Relaxed surfaces of AsTlF6 (R-3m)

Miller indices refer to the conventional cell with roughly a = 7.6 Å, c = 7.5 Å. A slab's termination, or an adsorbate's site, needn't be the most stable one. Unless it was free, the lattice is the bulk crystal's, which may come from another functional.

A (11-20) slab (3 As, 18 F and 3 Tl atoms), relaxed in r2SCAN:
24
Lattice="5.0394 0 0 -1.3122 6.5159 0 0 0 24.4271" pbc="T T F"
F 1.095 0.586 7.223
F 2.633 5.93 7.223
As 0 0 8.421
F 4.247 1.562 8.444
F -0.52 4.954 8.444
Tl 1.864 3.258 8.512
F 1.09 0.574 9.668
F 2.637 5.942 9.668
F 3.254 2.748 10.988
F 0.474 3.768 10.988
Tl 2.52 0 12.214
F 0.038 1.664 12.214
As -0.656 3.258 12.214
F 3.69 4.852 12.214
F 3.254 2.748 13.439
F 0.474 3.768 13.439
F 1.09 0.574 14.759
F 2.637 5.942 14.759
Tl 1.864 3.258 15.915
As 0 0 16.006
F 4.247 1.562 15.983
F -0.52 4.954 15.983
F 1.095 0.586 17.204
F 2.633 5.93 17.204

A (10-14) slab (6 As, 36 F and 6 Tl atoms), relaxed in r2SCAN:
48
Lattice="7.5766 0 0 0 9.0995 0 0 0 25.765" pbc="T T F"
F 1.242 9.015 7.379
F 6.335 9.015 7.379
F 0 1.882 8.233
As 0 0.164 8.532
Tl 0 4.805 8.588
F 2.559 5.73 8.966
F 5.017 5.73 8.966
F 0 7.552 8.954
F 3.788 7.818 9.464
F 1.215 0.399 9.791
F 6.362 0.399 9.791
Tl 3.788 1.515 10.115
As 3.788 6.211 10.103
F 3.788 4.596 10.77
F 1.229 3.115 10.871
F 6.347 3.115 10.871
F 2.559 6.657 11.261
F 5.017 6.657 11.261
F 0 5.15 11.428
As 0 3.507 12.034
Tl 0 8.059 12.042
F 2.571 0.315 12.554
F 5.005 0.315 12.554
F 0 1.88 12.645
F 3.788 2.364 13.12
F 1.217 3.929 13.211
F 6.36 3.929 13.211
As 3.788 0.738 13.731
Tl 3.788 5.284 13.723
F 3.788 8.194 14.337
F 1.229 6.687 14.504
F 6.348 6.687 14.504
F 2.559 1.129 14.894
F 5.017 1.129 14.894
F 0 8.748 14.995
Tl 0 2.729 15.65
As 0 7.132 15.662
F 2.574 3.846 15.974
F 5.003 3.846 15.974
F 0 5.526 16.301
F 3.788 5.792 16.811
F 1.229 7.613 16.799
F 6.348 7.613 16.799
As 3.788 4.08 17.233
Tl 3.788 8.539 17.177
F 3.788 2.362 17.532
F 2.547 4.329 18.386
F 5.03 4.329 18.386

A (01-12) slab (4 As, 24 F and 4 Tl atoms), relaxed in r2SCAN:
32
Lattice="5.0394 0 0 0 7.5766 0 0 0 27.3433" pbc="T T F"
F 0.816 0 7.321
F 4.001 1.25 8.374
F 4.001 6.326 8.374
As 0.06 0 8.856
Tl 2.422 3.788 8.867
F 1.189 1.224 9.437
F 1.189 6.353 9.437
F 0.032 3.788 10.375
F 4.389 0 10.464
F 3.219 2.573 11.404
F 3.219 5.004 11.404
Tl 1.93 0 12.014
As 4.341 3.788 11.968
F 0.407 2.559 12.493
F 0.407 5.017 12.493
F 3.589 3.788 13.532
F 4.521 0 13.812
F 2.664 1.229 14.85
F 2.664 6.347 14.85
Tl 1.142 3.788 15.329
As 3.769 0 15.375
F 4.891 1.216 15.939
F 4.891 6.361 15.939
F 3.722 3.788 16.88
F 3.039 0 16.968
F 1.882 2.565 17.907
F 1.882 5.012 17.907
Tl 0.649 0 18.476
As 3.011 3.788 18.487
F 4.11 2.538 18.97
F 4.11 5.039 18.97
F 2.255 3.788 20.022

A (10-10) slab (5 As, 30 F and 5 Tl atoms), relaxed in r2SCAN:
40
Lattice="7.5067 0 0 0 7.5766 0 0 0 25.9783" pbc="T T F"
F 1.132 3.788 7.252
F 6.597 2.563 7.99
F 6.597 5.013 7.99
As 0.117 3.788 8.65
Tl 3.891 3.788 8.765
F 5.938 0 9.437
F 1.151 2.563 9.369
F 1.151 5.013 9.369
F 3.867 1.224 10.028
F 3.867 6.353 10.028
F 6.639 3.788 10.109
Tl 1.09 0 10.832
As 4.863 0 10.782
F 5.828 1.23 11.555
F 3.502 3.788 11.556
F 5.828 6.347 11.555
F 3.773 0 12.147
F 1.477 2.564 12.301
F 1.477 5.013 12.301
As 2.502 3.788 12.989
Tl 6.256 3.788 12.989
F 3.528 2.564 13.677
F 3.528 5.013 13.677
F 1.231 0 13.832
F 6.683 1.23 14.423
F 1.503 3.788 14.422
F 6.683 6.347 14.423
Tl 3.914 0 15.146
As 0.142 0 15.196
F 5.872 3.788 15.869
F 1.137 1.224 15.95
F 1.137 6.353 15.95
F 6.573 0 16.542
F 3.854 2.563 16.609
F 3.854 5.013 16.609
Tl 1.113 3.788 17.214
As 4.887 3.788 17.328
F 5.914 2.563 17.988
F 5.914 5.013 17.988
F 3.873 3.788 18.726

A (12-32) slab (5 As, 30 F and 5 Tl atoms), relaxed in r2SCAN:
40
Lattice="6.6468 0 0 -0.9948 9.0449 0 0 0 26.0278" pbc="T T F"
F 6.111 0.524 7.449
F 1.654 0.096 8.529
F 5.581 7.362 8.488
As 5.634 9.029 8.988
Tl 6.059 4.618 9.137
F 1.826 6.383 9.411
F 0.079 1.647 9.566
F 3.992 8.937 9.555
F 2.242 4.172 10.343
F 4.004 5.909 10.513
F -0.471 8.499 10.59
Tl 2.813 1.176 10.94
As 2.316 5.804 10.96
F 0.628 5.684 11.427
F 5.133 3.308 11.456
F 2.392 7.424 11.59
F 5.503 1.07 12.419
F 0.663 2.752 12.499
F 2.796 5.204 12.522
As 5.652 2.698 13.014
Tl 5.154 7.221 13.014
F 1.861 0.193 13.506
F 3.994 2.645 13.529
F 5.801 4.327 13.609
F 1.27 7.018 14.438
F 6.171 2.089 14.571
F 3.034 8.758 14.6
Tl 1.845 4.22 15.087
As 1.346 8.638 15.068
F 4.133 5.943 15.438
F -0.342 8.532 15.515
F 2.415 1.225 15.685
F 4.578 3.749 16.462
F -0.33 5.504 16.473
F 1.836 8.058 16.616
Tl 5.244 0.778 16.891
As 4.675 5.412 17.04
F 3.003 5.301 17.499
F 4.728 7.08 17.54
F 5.193 4.873 18.579

A (12-32) slab (8 As, 48 F and 8 Tl atoms), relaxed in r2SCAN:
64
Lattice="6.6468 0 0 -0.9948 9.0449 0 0 0 32.2352" pbc="T T F"
F 6.061 0.52 7.512
F 5.551 7.353 8.532
F 1.614 0.097 8.576
As 5.597 9.017 9.043
Tl 6.026 4.605 9.183
F 1.786 6.355 9.459
F 0.034 1.63 9.634
F 3.961 8.908 9.622
F 2.209 4.142 10.383
F 3.967 5.883 10.553
F -0.493 8.478 10.639
Tl 2.781 1.143 11.005
As 2.281 5.771 11.006
F 5.102 3.304 11.52
F 0.594 5.65 11.474
F 2.356 7.392 11.637
F 5.486 1.066 12.469
F 0.637 2.761 12.558
F 2.765 5.168 12.563
Tl 5.118 7.252 13.043
As 5.623 2.692 13.073
F 1.789 0.112 13.544
F 3.962 2.62 13.586
F 5.756 4.32 13.678
F 1.197 6.926 14.48
F 6.148 2.087 14.624
F 2.982 8.638 14.58
Tl 1.823 4.027 15.105
As 1.319 8.551 15.096
F 4.147 6.021 15.594
F -0.346 8.469 15.601
F 2.436 1.133 15.704
F 4.55 3.789 16.531
F -0.31 5.497 16.634
F 1.844 7.945 16.641
Tl 5.163 0.895 17.13
As 4.672 5.416 17.14
F 0.837 2.834 17.612
F 3.009 5.329 17.656
F 4.794 7.04 17.756
F 1.23 0.602 18.557
F 3.024 2.302 18.649
F 5.197 4.81 18.691
As 1.363 2.23 19.162
Tl 0.873 6.714 19.192
F 6.349 2.161 19.677
F 3.226 8.799 19.672
F 1.5 3.856 19.767
F 3.635 6.575 20.598
F 1.884 1.617 20.715
F 5.397 8.317 20.761
Tl 4.205 3.778 21.23
As 3.71 8.195 21.229
F -0.163 5.489 21.596
F 2.024 8.084 21.683
F 4.777 0.78 21.853
F 0.305 3.292 22.601
F 2.03 5.059 22.614
F 4.205 7.612 22.776
Tl 0.96 0.316 23.052
As 0.394 4.95 23.192
F 5.372 4.825 23.659
F 0.439 6.614 23.703
F 0.925 4.402 24.723

A (10-11) slab (6 As, 36 F and 6 Tl atoms), relaxed in r2SCAN:
48
Lattice="6.6468 0 0 0 7.5766 0 0 0 29.2208" pbc="T T F"
Tl 3.801 0 7.657
F 3.093 2.554 8.355
F 3.093 5.023 8.355
F 6.421 1.214 8.52
F 6.421 6.363 8.52
F 5.004 3.788 9.293
F 1.773 0 9.373
As 3.293 3.788 9.579
As 0.053 0 9.722
F 1.594 3.788 9.879
F 4.978 0 10.094
F 3.526 2.554 10.795
F 3.526 5.023 10.795
F 0.325 1.218 10.93
F 0.325 6.359 10.93
Tl 6.137 3.788 11.986
Tl 2.847 0 12.278
F 1.974 2.564 13.353
F 1.974 5.013 13.353
F 5.391 1.226 13.469
F 5.391 6.35 13.469
F 3.974 3.788 14.143
F 0.746 0 14.263
As 2.281 3.788 14.554
As 5.699 0 14.667
F 0.587 3.788 14.958
F 4.006 0 15.078
F 2.589 2.562 15.751
F 2.589 5.014 15.751
F 6.006 1.225 15.868
F 6.006 6.352 15.868
Tl 5.134 3.788 16.943
Tl 1.844 0 17.235
F 1.009 2.571 18.29
F 1.009 5.006 18.29
F 4.455 1.234 18.426
F 4.455 6.342 18.426
F 3.002 3.788 19.127
F 6.386 0 19.342
As 1.281 3.788 19.499
As 4.687 0 19.642
F 6.207 3.788 19.848
F 2.976 0 19.928
F 1.56 2.575 20.701
F 1.56 5.002 20.701
F 4.888 1.234 20.866
F 4.888 6.342 20.866
Tl 4.179 3.788 21.564

A (0001) slab (10 As, 60 F and 10 Tl atoms), relaxed in r2SCAN:
80
Lattice="7.5766 0 0 0 13.123 0 0 0 26.9111" pbc="T T F"
F 3.788 10.019 7.145
Tl 0 0.029 7.386
F 1.239 4.86 7.507
F 6.337 4.86 7.507
F 2.555 12.124 7.507
F 5.022 12.124 7.507
F 0 2.725 7.69
As 3.788 11.218 8.364
As 0 4.27 8.528
F 2.554 10.374 9.262
F 5.022 10.374 9.262
F 0 5.754 9.468
F 1.213 3.635 9.638
F 6.364 3.635 9.638
F 3.788 12.461 9.6
Tl 0 8.579 9.744
Tl 3.788 2.406 9.778
F 1.22 0.709 9.895
F 6.357 0.709 9.895
F 0 11.718 9.892
F 3.788 5.217 10.027
F 2.552 7.36 10.111
F 5.025 7.36 10.111
As 0 0.003 10.93
As 3.788 6.604 11.064
F 0 1.419 11.934
F 1.228 12.415 11.929
F 6.349 12.415 11.929
F 2.566 5.861 12.074
F 5.01 5.861 12.074
Tl 3.788 10.897 12.115
Tl 0 4.418 12.214
F 3.788 7.977 12.153
F 2.564 2.881 12.425
F 5.013 2.881 12.425
F 0 7.357 12.401
F 3.788 0.766 12.455
F 1.219 9.477 12.451
F 6.357 9.477 12.451
As 3.788 2.187 13.456
As 0 8.749 13.456
F 2.564 1.493 14.486
F 5.013 1.493 14.486
F 3.788 3.608 14.456
F 1.219 8.021 14.46
F 6.357 8.021 14.46
F 0 10.14 14.51
Tl 0 13.08 14.697
Tl 3.788 6.6 14.796
F 3.788 9.52 14.758
F 2.566 11.637 14.837
F 5.01 11.637 14.837
F 0 2.956 14.978
F 1.228 5.082 14.982
F 6.349 5.082 14.982
As 3.788 10.893 15.847
As 0 4.371 15.981
F 2.552 10.138 16.8
F 5.025 10.138 16.8
F 3.788 12.28 16.884
F 1.22 3.665 17.017
F 6.357 3.665 17.017
F 0 5.779 17.019
Tl 3.788 1.968 17.133
Tl 0 8.918 17.167
F 1.213 0.74 17.273
F 6.364 0.74 17.273
F 3.788 5.037 17.311
F 0 11.744 17.443
F 2.554 7.124 17.649
F 5.022 7.124 17.649
As 0 0.105 18.383
As 3.788 6.279 18.547
F 0 1.649 19.221
F 2.555 5.374 19.404
F 5.022 5.374 19.404
F 1.239 12.638 19.404
F 6.337 12.638 19.404
Tl 0 4.345 19.525
F 3.788 7.478 19.767
